Relaxed surfaces of Ti9SbS16 (P-3m1)

Miller indices refer to the conventional cell with roughly a = 6.9 Å, c = 12.3 Å. A slab's termination, or an adsorbate's site, needn't be the most stable one. Unless it was free, the lattice is the bulk crystal's, which may come from another functional.

A (0001) slab (32 S, 2 Sb and 18 Ti atoms), relaxed in r2SCAN:
52
Lattice="6.8543 0 0 0 11.8719 0 0 0 27.233" pbc="T T F"
Sb 0 0.031 7.74
S 0 2.03 9.229
S 1.758 10.854 9.244
S 5.096 10.854 9.244
S 3.427 1.971 9.328
S 1.722 4.95 9.276
S 5.132 4.95 9.276
S 3.427 7.906 9.281
S 0 7.908 9.361
Ti 1.729 3.009 10.68
Ti 5.125 3.009 10.68
Ti 0 5.885 10.673
Ti 3.427 5.951 10.704
Ti 1.761 8.903 10.707
Ti 5.094 8.903 10.707
Ti 3.427 11.845 10.719
Ti 0 11.853 10.77
S 0 3.945 12.087
S 3.427 9.889 12.126
S 1.718 0.997 12.173
S 5.136 0.997 12.173
S 3.427 3.956 12.17
S 1.711 6.917 12.171
S 5.143 6.917 12.171
S 0 9.879 12.186
Ti 3.427 5.94 13.635
Ti 0 11.868 13.598
S 3.427 7.929 15.047
S 0 1.98 15.063
S 3.427 1.991 15.146
S 1.709 4.939 15.06
S 5.145 4.939 15.06
S 0 7.919 15.107
S 1.716 10.891 15.062
S 5.138 10.891 15.062
Ti 0 5.963 16.514
Ti 3.427 5.954 16.463
Ti 1.667 8.905 16.526
Ti 5.188 8.905 16.526
Ti 0 11.857 16.529
Ti 3.427 0.051 16.56
Ti 1.698 2.927 16.553
Ti 5.156 2.927 16.553
S 0 3.965 17.905
S 3.427 9.9 17.872
S 1.705 0.986 17.957
S 5.149 0.986 17.957
S 3.427 3.906 18.004
S 1.669 6.954 17.989
S 5.186 6.954 17.989
S 0 9.902 17.952
Sb 3.427 5.905 19.493

A (10-12) slab (48 S, 3 Sb and 27 Ti atoms, net moment 1.8 μB), relaxed in r2SCAN:
78
Lattice="6.8543 0 0 0 17.2633 0 0 0 27.8797" pbc="T T F"
S 1.762 5.378 7.402
S 5.092 5.378 7.402
Ti 0 6.923 7.903
S 1.671 8.67 7.85
S 5.183 8.67 7.85
Ti 3.427 6.994 8.029
S 0 11.543 9.142
S 3.427 11.714 9.177
S 0 14.82 9.227
S 0 3.209 9.498
S 3.427 3.173 9.474
S 3.427 14.918 9.504
Ti 0 9.102 9.572
Ti 1.666 13.268 9.683
Ti 5.188 13.268 9.683
Sb 3.427 0.201 9.827
Ti 1.733 4.826 9.823
Ti 5.121 4.826 9.823
S 3.427 6.593 10.224
S 0 6.657 10.184
S 1.718 9.442 11.328
S 5.137 9.442 11.328
S 1.75 1.054 11.633
S 5.105 1.054 11.633
Ti 0 11.136 11.577
Ti 3.427 11.155 11.626
Ti 0 2.772 11.888
Ti 3.427 2.878 11.929
S 1.724 12.943 11.948
S 5.13 12.943 11.948
S 1.692 4.57 12.229
S 5.163 4.57 12.229
S 3.427 7.453 13.523
S 0 7.531 13.593
Ti 1.706 9.194 13.808
Ti 5.148 9.194 13.808
S 0 16.367 13.838
Ti 3.427 5.017 13.94
Sb 0 13.648 13.94
S 3.427 16.389 13.894
S 0 10.929 14.041
S 3.427 10.908 13.986
Ti 1.706 0.84 14.072
Ti 5.148 0.84 14.072
S 0 2.503 14.287
S 3.427 2.58 14.357
S 1.692 5.463 15.651
S 5.163 5.463 15.651
S 1.724 14.353 15.932
S 5.13 14.353 15.932
Ti 3.427 7.155 15.951
Ti 0 7.262 15.992
S 1.75 8.979 16.247
S 5.105 8.979 16.247
Ti 3.427 16.142 16.254
Ti 0 16.161 16.302
S 1.718 0.591 16.552
S 5.137 0.591 16.552
S 0 3.377 17.696
S 3.427 3.441 17.656
Ti 1.733 5.207 18.057
Ti 5.121 5.207 18.057
Sb 3.427 9.833 18.053
Ti 1.666 14.029 18.197
Ti 5.188 14.029 18.197
Ti 0 0.931 18.308
S 0 6.824 18.381
S 3.427 6.86 18.406
S 3.427 12.379 18.376
S 0 12.477 18.653
S 3.427 15.583 18.703
S 0 15.753 18.737
Ti 3.427 3.039 19.85
S 1.671 1.363 20.03
S 5.183 1.363 20.03
Ti 0 3.11 19.976
S 1.762 4.655 20.478
S 5.092 4.655 20.478

A (0001) slab (16 S, 1 Sb and 9 Ti atoms), relaxed in r2SCAN with the first 9 atoms held:
26
Lattice="6.8543 0 0 -3.4271 5.936 0 0 0 25.3264" pbc="T T F"
Ti 0 0 11.71
S 0 1.992 13.149
S -1.702 4.94 13.149
S 1.702 4.94 13.149
S 3.427 1.979 13.254
Ti 0 0 14.551
Ti 3.427 0.015 14.641
Ti 1.726 2.961 14.641
Ti 5.128 2.961 14.641
S 0 1.979 7.387
S -1.714 4.947 7.387
S 1.714 4.947 7.387
S 3.427 1.979 7.48
Ti 0 0 8.818
Ti -1.661 2.999 8.778
Ti 1.661 2.999 8.778
Ti 0 5.875 8.778
S 0 3.957 10.228
S 1.717 0.991 10.27
S 5.137 0.991 10.27
S 3.427 3.953 10.27
S 0 3.957 16.023
S 1.736 1.002 16.099
S 5.118 1.002 16.099
S 3.427 3.932 16.099
Sb 0 0 17.658

A (10-10) slab (48 S, 3 Sb and 27 Ti atoms, net moment 3 μB), relaxed in r2SCAN with the first 22 atoms held:
78
Lattice="6.8543 0 0 0 12.533 0 0 0 34.4886" pbc="T T F"
S 0 1.439 15.253
S 3.427 1.544 15.266
S 0 8.173 15.267
S 3.427 8.237 15.266
S 1.725 11.094 16.248
S 5.129 11.094 16.248
S 1.713 4.36 16.256
S 5.142 4.36 16.256
Ti 0 0 17.244
Ti 0 2.842 17.244
Ti 3.427 2.931 17.23
Sb 0 6.267 17.244
Ti 0 9.691 17.244
Ti 3.427 9.602 17.259
S 1.725 1.439 18.24
S 5.129 1.439 18.24
S 1.713 8.173 18.233
S 5.142 8.173 18.233
S 3.427 4.296 19.223
S 0 4.36 19.222
S 3.427 10.989 19.223
S 0 11.094 19.236
S 3.427 3.676 7.048
S 0 4.13 7.221
Ti 1.653 3.1 8.429
Ti 5.201 3.1 8.429
S 3.427 1.476 9.292
S 0 1.559 9.251
S 1.714 4.388 10.336
S 5.14 4.388 10.336
S 1.738 11.038 10.26
S 5.117 11.038 10.26
Sb 3.427 7.019 10.957
Ti 3.427 0.018 11.226
Ti 0 2.919 11.35
Ti 3.427 2.87 11.35
Ti 3.427 9.811 11.352
Ti 0 9.906 11.51
S 1.711 1.437 12.292
S 5.143 1.437 12.292
S 1.634 8.234 12.264
S 5.221 8.234 12.264
S 0 4.293 13.272
S 3.427 4.354 13.266
S 3.427 11.123 13.31
S 0 11.124 13.387
Ti 1.768 2.942 14.279
Ti 5.087 2.942 14.279
Ti 1.711 9.614 14.306
Ti 5.144 9.614 14.306
Ti 1.711 2.919 20.183
Ti 5.144 2.919 20.183
Ti 1.768 9.591 20.209
Ti 5.087 9.591 20.209
S 0 1.409 21.102
S 3.427 1.41 21.179
S 0 8.24 21.216
S 3.427 8.179 21.223
S 1.634 4.299 22.225
S 5.221 4.299 22.225
S 1.711 11.096 22.197
S 5.143 11.096 22.197
Ti 0 2.627 22.979
Ti 3.427 2.722 23.136
Ti 0 9.614 23.139
Ti 3.427 9.663 23.139
Ti 3.427 12.515 23.262
Sb 3.427 5.514 23.532
S 1.738 1.495 24.229
S 5.117 1.495 24.229
S 1.714 8.145 24.152
S 5.14 8.145 24.152
S 0 10.974 25.238
S 3.427 11.057 25.197
Ti 1.653 9.433 26.059
Ti 5.201 9.433 26.059
S 0 8.403 27.267
S 3.427 8.857 27.44

A (10-11) slab (32 S, 2 Sb and 18 Ti atoms, net moment 1.1 μB), relaxed in r2SCAN with the first 25 atoms held:
52
Lattice="6.8543 0 0 3.4271 13.8677 0 0 0 24.4846" pbc="T T F"
S 1.714 1.823 11.005
S 5.14 1.823 11.005
Ti 3.427 0.027 11.249
S 3.427 9.084 11.16
S 6.854 9.174 11.216
Ti 6.854 0.114 11.274
Ti 5.128 7.411 11.453
Ti 8.581 7.411 11.453
S 5.129 12.201 11.548
S 8.579 12.201 11.548
S 3.427 5.692 11.744
S 6.854 5.75 11.77
Sb 3.427 3.123 12.715
S 6.854 0.495 13.66
S 3.427 0.553 13.686
S 5.152 7.912 13.881
S 8.557 7.912 13.881
Ti 5.153 12.702 13.976
Ti 8.555 12.702 13.976
Ti 6.854 6.131 14.156
Ti 3.427 6.218 14.181
S 3.427 10.939 14.213
S 6.854 11.029 14.27
S 1.714 4.423 14.424
S 5.14 4.423 14.424
S 6.854 2.369 7.433
Sb 6.857 4.81 7.511
S 3.427 2.724 7.918
S 5.181 10.363 8.411
S 8.528 10.363 8.411
Ti 1.773 1.313 8.748
Ti 5.081 1.314 8.748
S 6.854 13.448 8.78
S 3.427 13.54 8.853
S 5.127 7.044 8.986
S 8.581 7.045 8.985
Ti 6.854 8.73 8.957
Ti 3.427 8.754 8.973
Ti 6.854 11.277 9.946
Ti 3.427 8.773 15.489
S 5.16 13.048 16.44
S 8.548 13.048 16.44
Ti 6.854 11.347 16.46
Ti 3.427 11.381 16.472
S 6.854 6.508 16.628
S 3.427 6.621 16.608
Ti 1.656 4.779 16.726
Ti 5.199 4.779 16.726
S 5.099 9.74 17.013
S 8.61 9.74 17.013
S 6.854 3.308 17.323
S 3.427 3.684 17.752
